Relaxed structures: P-3m1 CaMg2As2(0001) on P42/mnm SnO2(101)

7 cells of CaMg2As2(0001) on 4 of SnO2(101), with [1-540] along [1-2-1]; the film is strained by −0.1% and −4.3% in the plane and +1.4% along its normal. The learned potential PET-MAD placed the film on the substrate, for up to three pairs of terminations. DFT then relaxed up to 6 Å on each side of the interface, with the rest of the substrate held and the rest of the film rigid, and the same atoms of each slab alone.

The interface (42 As, 21 Ca, 42 Mg, 112 O and 56 Sn atoms), relaxed in r2SCAN+rVV10:
273
Lattice="9.5039 5.7317 0 -9.5039 5.7317 0 0 0 51.84" pbc="T T F"
O 0.876 0.989 6.593
O -3.257 3.851 6.592
O 1.494 3.852 6.592
O 6.246 3.852 6.592
O -3.876 6.72 6.593
O 0.876 6.72 6.593
O 5.628 6.72 6.593
O 1.494 9.583 6.592
Sn -2.557 2.227 7.465
Sn 2.195 2.227 7.465
Sn -4.57 5.092 7.466
Sn 0.182 5.092 7.466
Sn 4.934 5.092 7.466
Sn -2.557 7.959 7.465
Sn 2.195 7.959 7.465
Sn 0.182 10.824 7.466
O -0.911 3.379 8.166
O 3.84 3.379 8.166
O -6.218 6.245 8.164
O -1.466 6.245 8.164
O 3.286 6.245 8.164
O 8.038 6.245 8.164
O -0.912 9.11 8.166
O 3.84 9.11 8.166
O -3.297 2.027 9.347
O 1.455 2.027 9.347
O -3.832 4.892 9.348
O 0.92 4.892 9.348
O 5.672 4.892 9.348
O -3.297 7.759 9.347
O 1.455 7.759 9.347
O 0.92 10.623 9.348
Sn -4.784 3.222 10.073
Sn -0.032 3.222 10.073
Sn 4.72 3.222 10.073
Sn -7.097 6.088 10.072
Sn -2.345 6.088 10.072
Sn 2.407 6.088 10.072
Sn 7.159 6.088 10.072
Sn -0.032 8.953 10.073
O -0.927 1.568 10.893
O -6.204 4.433 10.892
O -1.452 4.433 10.892
O 3.3 4.433 10.892
O -5.679 7.3 10.893
O -0.927 7.3 10.893
O 3.825 7.299 10.893
O -1.452 10.165 10.892
O -3.828 3.098 11.921
O 0.924 3.098 11.921
O -8.052 5.964 11.921
O -3.299 5.964 11.921
O 1.452 5.964 11.921
O 6.204 5.964 11.921
O -3.828 8.829 11.921
O 0.924 8.829 11.921
Sn 0 1.436 12.733
Sn -7.128 4.302 12.733
Sn -2.376 4.302 12.733
Sn 2.376 4.302 12.733
Sn 7.128 4.302 12.733
Sn -4.752 7.168 12.733
Sn 0 7.168 12.733
Sn 4.752 7.168 12.733
O -1.452 2.64 13.545
O 3.3 2.64 13.545
O -5.675 5.506 13.545
O -0.924 5.506 13.545
O 3.828 5.506 13.545
O 8.58 5.506 13.545
O -1.452 8.372 13.545
O 3.299 8.372 13.545
O 0.924 1.306 14.578
O -3.3 4.172 14.578
O 1.452 4.172 14.578
O 6.204 4.172 14.578
O -3.828 7.037 14.578
O 0.924 7.037 14.578
O 5.675 7.037 14.578
O 1.452 9.903 14.578
Sn -2.376 2.51 15.39
Sn 2.376 2.51 15.39
Sn -4.752 5.376 15.39
Sn 0 5.376 15.39
Sn 4.752 5.376 15.39
Sn -2.376 8.242 15.39
Sn 2.376 8.242 15.39
Sn 0 11.107 15.39
O -5.676 3.714 16.202
O -0.924 3.714 16.202
O 3.828 3.714 16.202
O -6.204 6.58 16.202
O -1.452 6.58 16.202
O 3.3 6.58 16.202
O 8.052 6.58 16.202
O -0.923 9.446 16.202
O -3.299 2.38 17.235
O 1.452 2.38 17.235
O -8.58 5.246 17.235
O -3.828 5.246 17.235
O 0.923 5.246 17.235
O 5.676 5.246 17.235
O -3.3 8.111 17.235
O 1.452 8.111 17.235
Sn -4.752 3.584 18.047
Sn 0 3.584 18.047
Sn 4.752 3.584 18.047
Sn -7.128 6.45 18.047
Sn -2.376 6.45 18.047
Sn 2.376 6.45 18.047
Sn 7.128 6.45 18.047
Sn 0 9.316 18.047
O -0.924 1.922 18.859
O -6.204 4.788 18.859
O -1.452 4.788 18.859
O 3.3 4.788 18.859
O -5.676 7.654 18.859
O -0.923 7.654 18.859
O 3.828 7.654 18.859
O -1.452 10.52 18.859
O -3.886 3.471 19.919
O 0.926 3.451 19.899
O 5.682 3.476 19.901
O -8.022 6.297 19.924
O -3.308 6.339 19.895
O 1.466 6.328 19.899
O 6.239 6.343 19.914
O 0.904 9.207 19.922
Sn -2.411 4.655 20.642
Sn 0.045 1.772 20.694
Sn -7.123 4.612 20.738
Sn 2.388 4.639 20.682
Sn 7.169 4.664 20.717
Sn -0.008 7.535 20.689
Sn 4.723 7.512 20.7
Sn -4.745 7.568 20.706
O -1.479 2.969 21.374
O -0.921 5.818 21.385
O 3.891 5.796 21.421
O 3.271 2.97 21.534
O -5.653 5.847 21.45
O -1.462 8.711 21.544
O 8.627 5.886 21.559
O 3.273 8.7 21.608
O 6.255 4.543 22.549
O 0.878 7.367 22.538
O 0.929 1.732 22.632
O -3.247 4.522 22.582
O 1.559 4.604 22.585
O -3.826 7.373 22.604
O 5.639 7.386 22.57
O 1.564 10.314 22.742
Sn -2.296 2.788 23.187
Sn -0.08 5.635 23.187
Sn -4.802 5.668 23.241
Sn 4.719 5.617 23.275
Sn 0.002 0.039 23.442
Sn 2.435 2.925 23.462
Sn 2.34 8.449 23.515
Sn -2.331 8.58 23.456
O -0.754 3.925 23.948
O 3.215 6.691 24.004
O 4.139 3.88 24.115
O -1.404 6.848 24.067
O -6.151 6.886 24.234
O -1.117 10.027 24.191
O -1.47 1.354 24.269
O -5.597 4.098 24.288
Mg -7.006 5.275 25.334
Mg -0.288 2.819 25.532
Mg 7.406 5.49 25.532
Mg -5.199 8.032 25.655
Mg 2.972 6.14 25.842
Mg -4.172 3.78 25.855
Mg -1.084 6.949 25.954
As 1.329 8.131 26.176
As 2.153 3.672 26.341
As 0.265 0.396 26.444
As -2.874 8.764 26.416
As 5.396 6.939 26.47
As -1.735 4.55 26.847
As -5.397 5.575 27.168
Ca -0.457 9.582 28.204
Ca 4.922 4.633 28.315
Ca 2.146 1.399 28.424
Ca -1.957 2.128 28.414
Ca 0.693 5.284 28.352
Ca 3.483 8.713 28.401
Ca -3.206 6.342 28.536
As 7.158 5.418 30.147
As 3.051 6.234 30.116
As 0.347 2.966 30.203
As -3.723 3.774 30.242
As -0.958 7.093 30.169
As -5.075 7.931 30.216
As 1.698 10.343 30.192
Mg -0.074 0.552 31.022
Mg 2.641 3.827 31.022
Mg -1.432 4.646 31.022
Mg -5.505 5.465 31.022
Mg 5.356 7.102 31.022
Mg 1.283 7.921 31.022
Mg -2.79 8.74 31.022
Mg 0.351 2.97 32.924
Mg -3.722 3.789 32.924
Mg 7.14 5.426 32.924
Mg 3.067 6.245 32.924
Mg -1.007 7.064 32.924
Mg -5.08 7.883 32.924
Mg 1.709 10.339 32.924
As -0.082 0.544 33.765
As 2.634 3.819 33.765
As -1.439 4.638 33.765
As -5.512 5.456 33.765
As 5.349 7.094 33.765
As 1.276 7.913 33.765
As -2.797 8.732 33.765
Ca 2.175 1.351 35.572
Ca -1.899 2.17 35.572
Ca 4.89 4.627 35.572
Ca 0.817 5.446 35.572
Ca -3.256 6.264 35.572
Ca 3.532 8.721 35.572
Ca -0.541 9.54 35.572
As 0.358 2.979 37.379
As -3.715 3.798 37.379
As 7.147 5.436 37.379
As 3.074 6.255 37.379
As -0.999 7.073 37.379
As -5.072 7.892 37.379
As 1.716 10.349 37.379
Mg -0.074 0.552 38.22
Mg 2.641 3.827 38.22
Mg -1.432 4.646 38.22
Mg -5.505 5.465 38.22
Mg 5.356 7.102 38.22
Mg 1.283 7.921 38.22
Mg -2.79 8.74 38.22
Mg 0.351 2.97 40.122
Mg -3.722 3.789 40.122
Mg 7.14 5.426 40.122
Mg 3.067 6.245 40.122
Mg -1.007 7.064 40.122
Mg -5.08 7.883 40.122
Mg 1.709 10.339 40.122
As -0.082 0.542 40.964
As 2.634 3.818 40.964
As -1.439 4.636 40.964
As -5.513 5.455 40.964
As 5.349 7.093 40.964
As 1.276 7.912 40.964
As -2.797 8.73 40.964
Ca 2.181 1.358 42.742
Ca -1.892 2.177 42.742
Ca 4.896 4.633 42.742
Ca 0.823 5.452 42.742
Ca -3.25 6.271 42.742
Ca 3.538 8.727 42.742
Ca -0.535 9.546 42.742
As 0.358 2.975 44.599
As -3.715 3.794 44.599
As 7.147 5.432 44.599
As 3.074 6.25 44.599
As -0.999 7.069 44.599
As -5.073 7.888 44.599
As 1.716 10.345 44.599
Mg -0.076 0.549 45.273
Mg 2.64 3.824 45.273
Mg -1.433 4.643 45.273
Mg -5.506 5.462 45.273
Mg 5.355 7.1 45.273
Mg 1.282 7.919 45.273
Mg -2.791 8.737 45.273

The strained slab of P-3m1 CaMg2As2(0001) alone (42 As, 21 Ca and 42 Mg atoms), relaxed in r2SCAN+rVV10:
105
Lattice="9.5039 5.7317 0 -9.5039 5.7317 0 0 0 33.6" pbc="T T F"
Mg 0.352 2.982 7.098
Mg -3.721 3.801 7.098
Mg 7.142 5.439 7.099
Mg 3.068 6.258 7.098
Mg -1.006 7.076 7.099
Mg -5.079 7.896 7.099
Mg 1.709 10.351 7.098
As -0.08 0.554 7.778
As 2.635 3.83 7.779
As -1.438 4.648 7.78
As -5.511 5.467 7.777
As 5.351 7.104 7.778
As 1.277 7.923 7.779
As -2.796 8.742 7.778
Ca 2.175 1.35 9.632
Ca -1.898 2.17 9.631
Ca 4.89 4.625 9.632
Ca 0.817 5.444 9.631
Ca -3.256 6.263 9.632
Ca 3.533 8.719 9.632
Ca -0.541 9.537 9.632
As 0.365 2.983 11.412
As -3.708 3.802 11.412
As 7.153 5.439 11.412
As 3.08 6.258 11.412
As -0.993 7.077 11.411
As -5.066 7.896 11.412
As 1.722 10.352 11.412
Mg -0.068 0.557 12.251
Mg 2.647 3.832 12.251
Mg -1.426 4.651 12.251
Mg -5.499 5.47 12.251
Mg 5.363 7.107 12.251
Mg 1.289 7.926 12.251
Mg -2.784 8.745 12.251
Mg 0.357 2.975 14.152
Mg -3.716 3.794 14.152
Mg 7.146 5.431 14.152
Mg 3.073 6.25 14.152
Mg -1.001 7.069 14.152
Mg -5.074 7.888 14.152
Mg 1.715 10.344 14.152
As -0.075 0.549 14.994
As 2.64 3.824 14.994
As -1.433 4.643 14.994
As -5.506 5.461 14.994
As 5.355 7.099 14.994
As 1.282 7.918 14.994
As -2.791 8.737 14.994
Ca 2.181 1.356 16.801
Ca -1.892 2.175 16.801
Ca 4.896 4.632 16.801
Ca 0.823 5.45 16.801
Ca -3.25 6.269 16.801
Ca 3.538 8.726 16.801
Ca -0.535 9.544 16.801
As 0.365 2.984 18.608
As -3.709 3.803 18.608
As 7.153 5.441 18.608
As 3.08 6.26 18.608
As -0.993 7.079 18.608
As -5.066 7.897 18.608
As 1.722 10.354 18.608
Mg -0.068 0.557 19.449
Mg 2.647 3.832 19.449
Mg -1.426 4.651 19.449
Mg -5.499 5.47 19.449
Mg 5.363 7.107 19.449
Mg 1.289 7.926 19.449
Mg -2.784 8.745 19.449
Mg 0.357 2.975 21.35
Mg -3.716 3.794 21.35
Mg 7.146 5.431 21.35
Mg 3.073 6.25 21.35
Mg -1.001 7.069 21.35
Mg -5.074 7.888 21.35
Mg 1.715 10.344 21.35
As -0.076 0.547 22.192
As 2.64 3.823 22.192
As -1.433 4.641 22.192
As -5.506 5.46 22.192
As 5.355 7.098 22.192
As 1.282 7.917 22.192
As -2.791 8.736 22.192
Ca 2.187 1.363 23.971
Ca -1.886 2.182 23.971
Ca 4.902 4.638 23.971
Ca 0.829 5.457 23.971
Ca -3.244 6.276 23.971
Ca 3.544 8.732 23.971
Ca -0.529 9.551 23.971
As 0.364 2.98 25.828
As -3.709 3.799 25.828
As 7.153 5.437 25.828
As 3.08 6.255 25.828
As -0.993 7.074 25.828
As -5.066 7.893 25.828
As 1.722 10.35 25.828
Mg -0.07 0.554 26.502
Mg 2.646 3.829 26.502
Mg -1.427 4.648 26.502
Mg -5.5 5.467 26.502
Mg 5.361 7.105 26.502
Mg 1.288 7.924 26.502
Mg -2.785 8.742 26.502
